Relaxed structures from a DFT study of cyclo[C(CHCH2)CHCHCHCHCH] adsorbed on Ru(0001)

They can include metastable forms and reference structures, such as a clean host or a free molecule. Learned potentials proposed many of the starting structures, and made any amorphous part.

A slab (C8H8Ru64), relaxed in rev-vdW-DF2 with the first 32 atoms held:
80
Lattice="10.8425 0 0 -5.4212 9.3898 0 0 0 22.5" pbc="T T F"
Ru 0 1.565 6
Ru 2.711 1.565 6
Ru 5.421 1.565 6
Ru 8.132 1.565 6
Ru -1.355 3.912 6
Ru 1.355 3.912 6
Ru 4.066 3.912 6
Ru 6.777 3.912 6
Ru -2.711 6.26 6
Ru 0 6.26 6
Ru 2.711 6.26 6
Ru 5.421 6.26 6
Ru -4.066 8.607 6
Ru -1.355 8.607 6
Ru 1.355 8.607 6
Ru 4.066 8.607 6
Ru 1.355 0.783 8.138
Ru 4.066 0.783 8.138
Ru 6.777 0.783 8.138
Ru 9.487 0.783 8.138
Ru 0 3.13 8.138
Ru 2.711 3.13 8.138
Ru 5.421 3.13 8.138
Ru 8.132 3.13 8.138
Ru -1.355 5.477 8.138
Ru 1.355 5.477 8.138
Ru 4.066 5.477 8.138
Ru 6.777 5.477 8.138
Ru -2.711 7.825 8.138
Ru 0 7.825 8.138
Ru 2.711 7.825 8.138
Ru 5.421 7.825 8.138
Ru 8.135 1.561 10.245
Ru 0.005 1.565 10.264
Ru 2.724 1.562 10.272
Ru 5.435 1.561 10.274
Ru -1.341 3.91 10.261
Ru 1.366 3.909 10.28
Ru 4.075 3.911 10.27
Ru 6.791 3.912 10.26
Ru -2.704 6.259 10.269
Ru 0.002 6.258 10.274
Ru 2.718 6.256 10.287
Ru 5.431 6.26 10.277
Ru -4.061 8.605 10.257
Ru -1.35 8.607 10.269
Ru 1.367 8.599 10.268
Ru 4.07 8.605 10.268
Ru 1.387 0.77 12.32
Ru 4.028 0.761 12.322
Ru 2.678 3.104 12.321
Ru 0.044 3.152 12.335
Ru 8.166 3.167 12.341
Ru -1.333 5.51 12.32
Ru 1.338 5.475 12.33
Ru 6.775 5.523 12.348
Ru -2.713 7.83 12.33
Ru -0.021 7.797 12.323
Ru 2.712 7.778 12.337
Ru 5.443 7.841 12.321
Ru 6.755 0.743 12.381
Ru 9.511 0.769 12.36
Ru 5.401 3.142 12.394
Ru 4.071 5.504 12.353
C 5.492 4.57 14.205
H 6.405 5.189 14.422
C 7.962 0.19 14.5
C 9.258 0.829 14.516
C 9.3 2.263 14.452
C 6.804 2.404 14.486
C 8.099 3.062 14.484
C 5.565 3.152 14.528
C 6.751 0.952 14.551
H 4.603 5.097 14.605
H -0.601 2.76 14.726
H 2.49 8.518 14.776
H 10.108 0.29 14.939
H 5.84 0.484 14.934
H 8.173 4.07 14.898
H 4.702 2.675 15.002

A slab (C8H8Ru64), relaxed in rev-vdW-DF2 with the first 32 atoms held:
80
Lattice="10.8425 0 0 -5.4212 9.3898 0 0 0 22.5" pbc="T T F"
Ru 0 1.565 6
Ru 2.711 1.565 6
Ru 5.421 1.565 6
Ru 8.132 1.565 6
Ru -1.355 3.912 6
Ru 1.355 3.912 6
Ru 4.066 3.912 6
Ru 6.777 3.912 6
Ru -2.711 6.26 6
Ru 0 6.26 6
Ru 2.711 6.26 6
Ru 5.421 6.26 6
Ru -4.066 8.607 6
Ru -1.355 8.607 6
Ru 1.355 8.607 6
Ru 4.066 8.607 6
Ru 1.355 0.783 8.138
Ru 4.066 0.783 8.138
Ru 6.777 0.783 8.138
Ru 9.487 0.783 8.138
Ru 0 3.13 8.138
Ru 2.711 3.13 8.138
Ru 5.421 3.13 8.138
Ru 8.132 3.13 8.138
Ru -1.355 5.477 8.138
Ru 1.355 5.477 8.138
Ru 4.066 5.477 8.138
Ru 6.777 5.477 8.138
Ru -2.711 7.825 8.138
Ru 0 7.825 8.138
Ru 2.711 7.825 8.138
Ru 5.421 7.825 8.138
Ru 1.365 8.604 10.244
Ru 0.006 1.565 10.269
Ru 2.717 1.563 10.28
Ru 5.421 1.563 10.261
Ru 8.133 1.566 10.264
Ru -1.35 3.915 10.276
Ru 1.363 3.911 10.29
Ru 4.079 3.911 10.276
Ru 6.784 3.911 10.269
Ru -2.699 6.257 10.258
Ru 0.011 6.257 10.268
Ru 2.712 6.253 10.269
Ru 5.43 6.261 10.271
Ru -4.064 8.604 10.272
Ru -1.346 8.607 10.265
Ru 4.065 8.606 10.273
Ru 1.395 0.76 12.32
Ru 4.032 0.801 12.337
Ru 6.754 0.82 12.34
Ru 2.74 3.132 12.33
Ru 0.015 3.157 12.349
Ru 5.408 3.162 12.32
Ru 8.148 3.175 12.348
Ru 1.358 5.433 12.34
Ru -1.37 5.492 12.323
Ru 4.097 5.455 12.321
Ru 6.785 5.483 12.33
Ru -2.737 7.812 12.32
Ru 5.468 7.807 12.323
Ru 9.521 0.8 12.399
Ru -0.013 7.814 12.366
Ru 2.743 7.791 12.376
C 9.412 2.208 14.212
H 8.499 2.83 14.422
C 8.091 0.048 14.484
C 6.801 0.714 14.483
C 9.334 0.791 14.532
C 1.499 7.232 14.503
C 0.21 7.878 14.525
C 2.717 7.985 14.543
C 0.173 9.312 14.452
H -0.54 2.732 14.608
H 4.655 0.426 14.724
H 1.543 6.17 14.778
H 6.733 1.723 14.897
H -0.647 7.342 14.939
H 3.623 7.513 14.933
H 10.192 0.311 15.012

A slab (C8H8Ru64), relaxed in rev-vdW-DF2 with the first 32 atoms held:
80
Lattice="10.8425 0 0 -5.4212 9.3898 0 0 0 22.5" pbc="T T F"
Ru 0 1.565 6
Ru 2.711 1.565 6
Ru 5.421 1.565 6
Ru 8.132 1.565 6
Ru -1.355 3.912 6
Ru 1.355 3.912 6
Ru 4.066 3.912 6
Ru 6.777 3.912 6
Ru -2.711 6.26 6
Ru 0 6.26 6
Ru 2.711 6.26 6
Ru 5.421 6.26 6
Ru -4.066 8.607 6
Ru -1.355 8.607 6
Ru 1.355 8.607 6
Ru 4.066 8.607 6
Ru 1.355 0.783 8.138
Ru 4.066 0.783 8.138
Ru 6.777 0.783 8.138
Ru 9.487 0.783 8.138
Ru 0 3.13 8.138
Ru 2.711 3.13 8.138
Ru 5.421 3.13 8.138
Ru 8.132 3.13 8.138
Ru -1.355 5.477 8.138
Ru 1.355 5.477 8.138
Ru 4.066 5.477 8.138
Ru 6.777 5.477 8.138
Ru -2.711 7.825 8.138
Ru 0 7.825 8.138
Ru 2.711 7.825 8.138
Ru 5.421 7.825 8.138
Ru 8.129 1.558 10.245
Ru -4.052 8.595 10.242
Ru 0.014 1.568 10.273
Ru 2.711 1.561 10.264
Ru 5.426 1.559 10.271
Ru -1.349 3.921 10.258
Ru 1.363 3.911 10.264
Ru 4.075 3.91 10.276
Ru 6.787 3.912 10.265
Ru -2.698 6.258 10.28
Ru 0.006 6.253 10.266
Ru 2.714 6.262 10.269
Ru 5.428 6.252 10.273
Ru -1.355 8.604 10.267
Ru 1.367 8.608 10.266
Ru 4.079 8.601 10.269
Ru 4.104 0.804 12.321
Ru 6.742 0.753 12.328
Ru 9.457 0.759 12.341
Ru 2.756 3.149 12.315
Ru 5.401 3.134 12.319
Ru -1.343 5.523 12.336
Ru 1.389 5.512 12.319
Ru 4.073 5.478 12.322
Ru 6.762 5.463 12.319
Ru 0.013 7.832 12.325
Ru 2.703 7.801 12.319
Ru 5.417 7.787 12.345
Ru 1.384 0.775 12.402
Ru 8.119 3.138 12.369
Ru 0.038 3.186 12.408
Ru -2.689 7.804 12.358
C -4.121 8.694 14.166
H 5.799 8.088 14.398
C 1.277 0.714 14.536
C 9.585 0.916 14.487
C 0.072 1.511 14.5
C 8.427 1.777 14.484
C 8.536 3.204 14.513
C -0.97 3.78 14.484
H -3.234 8.136 14.539
C 0.193 2.955 14.574
H 7.469 1.328 14.773
H -0.868 4.837 14.764
H 1.136 3.377 14.933
H 4.042 9.305 14.908
H 2.161 1.149 15.011
H 7.726 3.787 14.957

A slab (C8H8Ru64), relaxed in rev-vdW-DF2 with the first 32 atoms held:
80
Lattice="10.8425 0 0 -5.4212 9.3898 0 0 0 22.5" pbc="T T F"
Ru 0 1.565 6
Ru 2.711 1.565 6
Ru 5.421 1.565 6
Ru 8.132 1.565 6
Ru -1.355 3.912 6
Ru 1.355 3.912 6
Ru 4.066 3.912 6
Ru 6.777 3.912 6
Ru -2.711 6.26 6
Ru 0 6.26 6
Ru 2.711 6.26 6
Ru 5.421 6.26 6
Ru -4.066 8.607 6
Ru -1.355 8.607 6
Ru 1.355 8.607 6
Ru 4.066 8.607 6
Ru 1.355 0.783 8.138
Ru 4.066 0.783 8.138
Ru 6.777 0.783 8.138
Ru 9.487 0.783 8.138
Ru 0 3.13 8.138
Ru 2.711 3.13 8.138
Ru 5.421 3.13 8.138
Ru 8.132 3.13 8.138
Ru -1.355 5.477 8.138
Ru 1.355 5.477 8.138
Ru 4.066 5.477 8.138
Ru 6.777 5.477 8.138
Ru -2.711 7.825 8.138
Ru 0 7.825 8.138
Ru 2.711 7.825 8.138
Ru 5.421 7.825 8.138
Ru -1.338 3.906 10.241
Ru 5.426 6.266 10.245
Ru 0.003 1.566 10.267
Ru 2.719 1.563 10.266
Ru 5.426 1.559 10.264
Ru 8.136 1.567 10.265
Ru 1.363 3.902 10.28
Ru 4.062 3.902 10.258
Ru 6.782 3.899 10.274
Ru -2.699 6.251 10.27
Ru 0.01 6.257 10.273
Ru 2.716 6.251 10.265
Ru -4.061 8.597 10.266
Ru -1.355 8.603 10.269
Ru 1.361 8.601 10.276
Ru 4.074 8.605 10.271
Ru 4.053 0.737 12.319
Ru 6.783 0.733 12.315
Ru 9.488 0.737 12.321
Ru 1.356 0.767 12.326
Ru 2.676 3.096 12.335
Ru -1.325 5.499 12.344
Ru 1.361 5.497 12.319
Ru 6.782 5.516 12.344
Ru -2.693 7.843 12.319
Ru 0.004 7.818 12.322
Ru 2.697 7.84 12.318
Ru 5.429 7.869 12.328
Ru 0.029 3.121 12.359
Ru 5.392 3.07 12.406
Ru 8.152 3.108 12.403
Ru 4.053 5.483 12.367
C -1.458 3.91 14.166
H -1.396 5.011 14.396
C 8.152 3.224 14.537
H -0.529 3.422 14.537
C 4.376 3.656 14.485
C 6.863 3.874 14.5
C 4.214 5.102 14.511
C 6.722 5.323 14.491
C 5.401 5.903 14.483
C 5.668 3.053 14.573
H 3.507 3.045 14.764
H 5.316 6.958 14.77
H 5.767 2.025 14.93
H -3.312 5.924 14.912
H 8.216 2.24 15.009
H 3.307 5.518 14.956

A slab (C8H8Ru64), relaxed in rev-vdW-DF2 with the first 32 atoms held:
80
Lattice="10.8425 0 0 -5.4212 9.3898 0 0 0 22.5" pbc="T T F"
Ru 0 1.565 6
Ru 2.711 1.565 6
Ru 5.421 1.565 6
Ru 8.132 1.565 6
Ru -1.355 3.912 6
Ru 1.355 3.912 6
Ru 4.066 3.912 6
Ru 6.777 3.912 6
Ru -2.711 6.26 6
Ru 0 6.26 6
Ru 2.711 6.26 6
Ru 5.421 6.26 6
Ru -4.066 8.607 6
Ru -1.355 8.607 6
Ru 1.355 8.607 6
Ru 4.066 8.607 6
Ru 1.355 0.783 8.138
Ru 4.066 0.783 8.138
Ru 6.777 0.783 8.138
Ru 9.487 0.783 8.138
Ru 0 3.13 8.138
Ru 2.711 3.13 8.138
Ru 5.421 3.13 8.138
Ru 8.132 3.13 8.138
Ru -1.355 5.477 8.138
Ru 1.355 5.477 8.138
Ru 4.066 5.477 8.138
Ru 6.777 5.477 8.138
Ru -2.711 7.825 8.138
Ru 0 7.825 8.138
Ru 2.711 7.825 8.138
Ru 5.421 7.825 8.138
Ru 5.434 6.256 10.248
Ru -4.072 8.61 10.249
Ru 0.009 1.559 10.277
Ru 2.723 1.558 10.268
Ru 5.43 1.569 10.266
Ru 8.144 1.563 10.289
Ru -1.351 3.907 10.274
Ru 1.366 3.905 10.271
Ru 4.083 3.903 10.258
Ru 6.779 3.921 10.276
Ru -2.705 6.241 10.257
Ru 0.006 6.25 10.266
Ru 2.717 6.259 10.263
Ru -1.339 8.615 10.255
Ru 1.358 8.6 10.271
Ru 4.061 8.61 10.279
Ru 1.336 0.795 12.32
Ru 6.809 0.806 12.323
Ru 9.486 0.788 12.332
Ru 0.015 3.125 12.325
Ru 2.713 3.146 12.319
Ru 8.138 3.125 12.327
Ru 5.429 3.151 12.331
Ru -1.32 5.43 12.328
Ru 1.4 5.453 12.315
Ru 4.046 5.455 12.318
Ru 2.719 7.819 12.32
Ru 5.381 7.808 12.338
Ru -2.711 7.858 12.317
Ru 4.087 0.809 12.417
Ru 0.021 7.79 12.386
Ru 6.777 5.506 12.476
C 5.977 6.448 14.32
C -1.058 7.074 14.422
C -2.487 7.387 14.421
H 5.584 7.51 14.353
C -2.866 8.778 14.442
C -3.454 6.273 14.51
C -0.065 8.1 14.547
C 4.942 0.102 14.551
C 3.558 0.442 14.555
H -0.775 6.052 14.716
H -3.883 9.039 14.754
H 5.665 0.845 14.902
H 5.287 5.79 14.855
H 3.244 1.396 14.982
H 0.907 7.849 14.978
H 7.73 5.388 15.059
